Relaxed structures from a DFT study of gaseous GaCl3(NH3); name: amminetrichlorogallium

They can include metastable forms and fragments. An ion may have rearranged or come apart. Learned potentials proposed many of the starting structures.

The neutral form of GaCl3(NH3) (3 Cl, 1 Ga, 3 H and 1 N atoms, singlet), relaxed in ωB97X-D3(BJ):
8
pbc="F F F"
Ga -0.836 -0.182 -0.544
Cl -0.491 -2.22 -1.141
Cl -2.354 0.142 0.946
Cl -0.657 1.318 -2.077
N 0.869 0.189 0.564
H 1.464 -0.635 0.572
H 0.618 0.423 1.521
H 1.386 0.965 0.159

The cation of GaCl3(NH3) (3 Cl, 1 Ga, 3 H and 1 N atoms, charge +1, doublet), relaxed in ωB97X-D3(BJ):
8
pbc="F F F"
Ga -0.758 0.188 -0.488
Cl -0.446 -1.325 -2.08
Cl -2.546 0.692 0.445
Cl 0.241 1.25 -2.16
N 0.679 -0.154 0.875
H 1.564 -0.426 0.444
H 0.409 -0.899 1.52
H 0.856 0.675 1.444

The anion of GaCl3(NH3) (3 Cl, 1 Ga, 3 H and 1 N atoms, charge -1, doublet), relaxed in ωB97X-D3(BJ):
8
pbc="F F F"
Ga -1.892 0.07 -0.892
Cl -1.652 -1.749 0.414
Cl -0.247 0.007 -2.43
Cl -1.521 1.873 0.405
N 1.609 -0.059 0.759
H 1.63 -0.078 -0.257
H 1.068 0.771 0.986
H 1.005 -0.835 1.015
